Relaxed surfaces of Cd3HgP3As2Sb3 (P21)

Miller indices refer to the conventional cell with roughly a = 5.7 Å, b = 5.7 Å, c = 21.2 Å, beta = 90.1°. A slab's termination, or an adsorbate's site, needn't be the most stable one. Unless it was free, the lattice is the bulk crystal's, which may come from another functional.

A (001) slab (4 As, 6 Cd, 2 Hg, 6 P and 6 Sb atoms), relaxed in r2SCAN with the first 12 atoms held:
24
Lattice="5.7328 0 0 0 5.7229 0 0 0 33.1503" pbc="T T F"
Hg 1.998 0.577 12.499
Sb 3.848 2.648 12.599
As 5.682 1.492 14.009
P 2.923 4.494 14.092
As 4.631 5.415 15.338
Cd 0.847 3.599 15.426
Cd 3.772 0.413 17.767
Sb 1.775 2.436 17.809
P 5.684 1.392 19.232
P 2.818 4.211 19.227
Sb 4.641 3.167 20.65
Cd 0.905 5.189 20.693
Sb 4.208 0.149 6.996
Cd 2.281 2.104 7.604
P 0.068 1.315 8.647
P 3.008 4.336 8.58
Cd 4.868 3.29 10.044
Sb 1.142 5.268 10.057
Cd 3.736 1.988 23.035
As 1.769 0.195 23.115
P 0.11 1.168 24.375
As 2.751 4.052 24.445
Hg 5.056 4.726 25.505
Sb 1.184 2.772 26.084

A (103) slab (12 As, 18 Cd, 6 Hg, 18 P and 18 Sb atoms), relaxed in r2SCAN:
72
Lattice="5.7328 0 0 0 27.2564 0 0 0 27.6849" pbc="T T F"
As 2.759 3.101 6.921
Hg 4.472 4.857 7.891
Sb 3.954 7.602 7.969
P 0.376 9.026 8.149
P 2.857 22.687 8.115
Cd 3.751 1.132 8.271
Sb 1.597 20.549 8.55
Cd 4.998 11.159 8.641
Sb 1.095 3.528 8.866
Cd 1.142 24.303 9.015
P 2.881 15.505 9.306
As 1.871 26.856 9.44
P 0.224 1.205 9.545
As 4.444 16.922 9.796
Sb 3.651 13.144 9.944
Sb 4.528 23.142 9.984
Cd 3.549 19.417 10.233
P 3.094 7.315 10.328
P 5.639 20.955 10.449
Sb 1.187 8.959 10.54
Cd 0.768 15.78 10.923
Cd 2.035 5.052 11.03
Hg 1.954 11.443 11.446
As 5.652 13.317 11.593
As 2.908 26.789 11.688
Hg 4.968 1.302 11.928
Cd 4.884 7.812 12.107
Cd 3.723 24.324 12.381
Sb 4.056 3.827 12.608
P 2.76 19.172 12.749
P 0.184 5.554 12.785
Cd 0.856 20.947 12.829
Sb 1.763 16.948 13.283
Sb 1.058 27.148 13.46
P 2.939 11.715 13.787
As 4.626 13.291 13.829
As 1.759 23.26 13.856
P 0.072 24.836 13.898
Sb 3.924 9.404 14.225
Sb 4.629 19.604 14.402
P 3.05 3.742 14.9
Cd 3.723 15.605 14.856
P 5.626 17.38 14.936
Sb 1.189 5.468 15.077
Cd 0.857 12.228 15.304
Cd 2.018 1.483 15.578
Hg 2.101 7.994 15.757
As 0.042 9.763 15.997
As 2.786 23.235 16.092
Hg 4.821 25.109 16.239
Cd 4.902 4.243 16.655
Cd 3.635 20.772 16.761
Sb 4.053 0.337 17.145
P 2.772 15.597 17.236
P 0.228 1.981 17.357
Cd 0.682 17.135 17.452
Sb 1.662 13.41 17.701
Sb 0.784 23.407 17.741
As 1.577 19.629 17.889
P 3.091 8.09 18.14
As 4.738 9.696 18.245
P 0.015 21.046 18.379
Cd 4.009 12.249 18.67
Sb 3.961 5.767 18.818
Cd 2.132 25.393 19.044
Sb 4.463 16.002 19.135
Cd 0.885 8.163 19.414
P 3.242 0.269 19.536
P 5.723 13.865 19.57
Sb 1.088 1.693 19.716
Hg 1.606 4.438 19.794
As 5.626 6.194 20.764

A (001) slab (4 As, 6 Cd, 2 Hg, 6 P and 6 Sb atoms), relaxed in r2SCAN with the first 12 atoms held:
24
Lattice="5.7328 0 0 0 5.7229 0 0 0 33.2574" pbc="T T F"
As 1.764 0.188 12.545
Cd 3.714 2.004 12.457
P 0.057 1.109 13.791
As 2.816 4.111 13.874
Sb 0.982 2.955 15.284
Hg 4.864 5.025 15.384
Sb 4.009 0.329 17.831
Cd 1.987 2.298 17.836
P 2.973 4.242 19.217
P 0.107 1.3 19.308
Cd 4.854 3.245 20.688
Sb 1.143 5.214 20.693
Sb 1.594 2.626 7.025
Cd 3.503 0.653 7.635
P 2.765 4.158 8.641
P 5.729 1.437 8.651
Sb 4.633 3.174 10.074
Cd 0.892 5.194 10.117
Hg 2.032 0.51 23.132
Sb 3.886 2.574 23.247
As 5.68 1.373 24.681
P 2.979 4.449 24.742
Cd 0.675 3.747 25.668
As 4.467 5.491 26.161

A (112) slab (12 As, 18 Cd, 6 Hg, 18 P and 18 Sb atoms), relaxed in r2SCAN with the first 24 atoms held:
72
Lattice="8.1004 0 0 -0.0565 22.6966 0 0 0 24.3906" pbc="T T F"
Cd 3.156 14.096 10.976
As 1.032 12.467 11.274
P 5.257 12.552 11.281
As 0.911 0.909 11.355
Sb 6.896 2.397 11.41
P 4.937 0.769 11.49
Sb 1.479 19.357 11.836
Cd 4.321 19.405 11.832
Sb 0.506 7.98 11.942
Cd 5.784 7.988 11.907
Cd 7.019 16.188 12.06
As 7.117 13.521 12.242
Sb 3.127 4.797 12.264
Hg 3.006 2.036 12.639
Sb 4.608 10.461 12.583
Hg 1.836 10.312 12.696
Cd 0.001 21.526 12.839
As 5.438 21.641 12.784
Sb 2.991 15.799 13.204
P 0.963 17.324 13.196
P 4.983 17.309 13.222
P 1.115 5.897 13.269
Cd 7.143 4.365 13.414
P 5.108 5.962 13.355
As 4.646 13.773 7.085
P 1.078 13.876 7.443
Sb 5.266 20.566 7.654
Sb 2.948 3.762 7.829
Sb 4.823 9.391 7.765
Cd 6.89 14.919 7.84
P 0.932 2.335 7.886
As 4.996 2.423 8.024
Sb 7.276 6.542 8.18
As 2.938 14.828 8.435
Cd 7.803 21.174 8.555
Cd 2.232 9.666 8.701
Sb 0.47 11.849 8.806
Hg 5.629 11.94 8.782
Cd 2.908 17.438 8.8
Hg 7.137 3.858 8.928
Cd 4.249 0.058 9.041
As 1.497 0.408 9.025
P 5.307 7.537 9.405
Sb 6.996 17.251 9.445
P 0.836 18.846 9.385
P 4.989 18.78 9.409
P 1.106 7.48 9.558
Cd 3.225 6.028 9.658
Cd 7.28 12.445 14.727
As 5.09 10.925 15.115
P 1.333 11.025 15.082
Sb 2.919 0.978 15.216
P 0.921 22.021 15.212
As 4.914 22.081 15.18
Sb 5.568 17.879 15.64
Cd 0.389 18.18 15.627
Sb 4.515 6.592 15.725
Cd 1.521 6.655 15.739
Hg 7.15 0.842 15.837
Cd 3.041 14.608 15.885
Hg 6.537 8.486 16.044
Cd 3.603 19.797 16.048
Sb 7.123 3.595 16.134
As 3.152 11.898 16.199
P 0.844 15.795 16.543
Cd 2.919 3.456 16.65
Sb 0.916 9.26 16.835
As 1.22 20.396 16.809
Sb 7.054 14.435 16.94
P 5.025 15.851 16.999
P 5.102 4.627 17.204
P 0.857 4.702 17.341

A (112) slab (12 As, 18 Cd, 6 Hg, 18 P and 18 Sb atoms), relaxed in r2SCAN with the first 24 atoms held:
72
Lattice="8.1004 0 0 -0.0565 22.6966 0 0 0 24.3906" pbc="T T F"
Cd 3.156 14.096 10.976
As 1.032 12.467 11.274
P 5.257 12.552 11.281
As 0.911 0.909 11.355
Sb 6.896 2.397 11.41
P 4.937 0.769 11.49
Sb 1.479 19.357 11.836
Cd 4.321 19.405 11.832
Sb 0.506 7.98 11.942
Cd 5.784 7.988 11.907
Cd 7.019 16.188 12.06
As 7.117 13.521 12.242
Sb 3.127 4.797 12.264
Hg 3.006 2.036 12.639
Sb 4.608 10.461 12.583
Hg 1.836 10.312 12.696
Cd 0.001 21.526 12.839
As 5.438 21.641 12.784
Sb 2.991 15.799 13.204
P 0.963 17.324 13.196
P 4.983 17.309 13.222
P 1.115 5.897 13.269
Cd 7.143 4.365 13.414
P 5.108 5.962 13.355
As 4.645 13.794 7.087
P 1.094 13.885 7.423
Sb 5.267 20.574 7.653
Sb 4.825 9.387 7.757
Cd 6.902 14.918 7.826
P 0.946 2.325 7.868
Sb 2.972 3.743 7.883
As 5.025 2.397 7.951
Sb 7.292 6.523 8.188
As 2.937 14.852 8.438
Cd 7.807 21.178 8.548
Cd 2.235 9.675 8.709
Sb 0.469 11.864 8.801
Hg 5.601 11.944 8.774
Cd 2.902 17.456 8.788
Hg 7.147 3.837 8.925
Cd 4.255 0.07 9.037
As 1.501 0.41 9.02
P 5.318 7.535 9.402
Sb 6.994 17.253 9.44
P 4.99 18.784 9.404
P 0.834 18.856 9.388
P 1.112 7.493 9.565
Cd 3.229 6.039 9.661
Cd 7.267 12.385 14.707
As 5.086 10.88 15.114
P 1.334 10.989 15.1
Sb 2.905 0.975 15.222
P 0.908 22.019 15.223
As 4.908 22.079 15.178
Sb 5.563 17.876 15.641
Cd 0.388 18.168 15.636
Sb 4.5 6.554 15.732
Cd 1.519 6.594 15.764
Hg 7.142 0.846 15.861
Cd 3.033 14.584 15.858
Sb 7.119 3.589 16.131
Hg 6.54 8.408 16.076
Cd 3.598 19.802 16.052
As 3.153 11.9 16.192
P 0.862 15.8 16.569
Cd 2.879 3.449 16.681
Sb 0.916 9.22 16.849
As 1.21 20.386 16.81
Sb 7.065 14.431 16.865
P 5.025 15.827 16.964
P 5.083 4.583 17.206
P 0.824 4.69 17.403

A (11-2) slab (12 As, 18 Cd, 6 Hg, 18 P and 18 Sb atoms), relaxed in r2SCAN with the first 24 atoms held:
72
Lattice="8.1004 0 0 -0.0284 22.727 0 0 0 24.2427" pbc="T T F"
Cd 2.975 22.196 10.971
P 0.968 1.079 11.091
P 5.049 1.073 11.061
Sb 7.17 10.936 11.152
P 5.158 12.426 11.168
P 1.051 12.532 11.189
Sb 4.608 16.823 11.397
Hg 1.836 16.787 11.58
Cd 7.213 19.914 11.558
As 5.481 5.468 11.659
Cd 0.043 5.419 11.776
Sb 2.839 8.577 12.114
Sb 7.048 22.668 12.084
Cd 3.086 11.381 12.297
Cd 4.364 3.166 12.439
Sb 1.521 3.134 12.474
Cd 5.784 14.529 12.54
Sb 0.506 14.546 12.572
P 1.214 18.966 12.813
As 5.09 18.898 12.865
As 3.074 20.329 12.885
As 4.954 7.432 13.066
P 0.88 7.417 13.258
Hg 7.049 9.128 13.271
P 1.087 22.462 7.046
Sb 0.753 15.552 7.237
P 4.991 22.43 7.181
P 5.031 10.914 7.518
As 1.333 4.062 7.605
Sb 2.99 9.527 7.627
P 1.07 10.893 7.772
Cd 7.132 21.187 7.752
Sb 6.738 6.821 7.967
Hg 6.403 14.807 8.11
Sb 2.954 21.421 8.238
Cd 3.721 3.744 8.519
Cd 7.064 9.608 8.531
Cd 3.21 18.655 8.487
Cd 0.466 1.746 8.606
Sb 5.609 1.656 8.662
Cd 1.517 13.268 8.701
Sb 4.454 12.988 8.788
P 5.339 17.357 8.984
As 0.971 17.388 9.08
As 7.097 18.853 9.096
As 0.702 5.761 9.195
P 4.923 5.879 9.465
Hg 2.803 7.322 9.602
Cd 6.999 1.12 14.709
P 1.024 2.559 14.863
P 4.937 2.644 14.895
P 5.052 13.918 14.944
Sb 3.08 12.322 14.969
P 1.152 13.941 14.999
Sb 0.468 18.252 15.151
Cd 3.054 21.553 15.327
As 1.524 6.875 15.415
Hg 5.612 17.924 15.444
Cd 4.305 6.795 15.6
Cd 7.138 12.616 15.571
Cd 8.035 4.781 15.725
Cd 2.279 16.227 15.815
Sb 6.97 9.846 15.969
Sb 3.009 1.593 16.122
P 5.31 20.401 16.078
As 7.07 21.61 16.259
Hg 3.099 9.944 16.545
Sb 5.436 4.406 16.63
As 0.985 20.339 16.616
Sb 4.811 15.665 16.765
As 0.907 8.614 17.038
P 5.159 8.713 17.201
